Relaxed crystal structures

LiNbPd2 (Fm-3m), relaxed in r2SCAN:
{"group": "Fm-3m", "cell": {"a": 6.243}, "sites": [["Nb", "4a", 0, 0, 0], ["Li", "4b", 0.5, 0.5, 0.5], ["Pd", "8c", 0.25, 0.25, 0.25]]}

NbPdSn (F-43m), relaxed in PBEsol:
{"group": "F-43m", "cell": {"a": 6.196}, "sites": [["Nb", "4a", 0, 0, 0], ["Sn", "4b", 0.5, 0.5, 0.5], ["Pd", "4c", 0.25, 0.25, 0.25]]}

NbPd3In2 (P4/mmm), relaxed in r2SCAN:
{"group": "P4/mmm", "cell": {"a": 3.005, "c": 11.286}, "sites": [["Nb", "1a", 0, 0, 0], ["Pd", "2h", 0.5, 0.5, 0.1662], ["In", "2g", 0, 0, 0.3327], ["Pd", "1d", 0.5, 0.5, 0.5]]}

Li3NbPd2 (P4/mmm), relaxed in r2SCAN:
{"group": "P4/mmm", "cell": {"a": 2.886, "c": 11.617}, "sites": [["Nb", "1a", 0, 0, 0], ["Pd", "2h", 0.5, 0.5, 0.1645], ["Li", "2g", 0, 0, 0.3055], ["Li", "1d", 0.5, 0.5, 0.5]]}

Ba5Nb2Pd4 (P4/mmm), relaxed in PBEsol:
{"group": "P4/mmm", "cell": {"a": 4.026, "c": 22.41}, "sites": [["Nb", "1a", 0, 0, 0], ["Nb", "1c", 0.5, 0.5, 0], ["Pd", "4i", 0, 0.5, 0.0851], ["Ba", "2g", 0, 0, 0.1901], ["Ba", "2h", 0.5, 0.5, 0.3514], ["Ba", "1b", 0, 0, 0.5]]}

Nb3Pd8In7 (P4/mmm), relaxed in r2SCAN:
{"group": "P4/mmm", "cell": {"a": 3.278, "c": 29.221}, "sites": [["Nb", "1a", 0, 0, 0], ["Nb", "2h", 0.5, 0.5, 0.0537], ["Pd", "2g", 0, 0, 0.1092], ["In", "2h", 0.5, 0.5, 0.1657], ["Pd", "2g", 0, 0, 0.2223], ["In", "2h", 0.5, 0.5, 0.2774], ["Pd", "2g", 0, 0, 0.3334], ["In", "2h", 0.5, 0.5, 0.3888], ["Pd", "2g", 0, 0, 0.4442], ["In", "1d", 0.5, 0.5, 0.5]]}
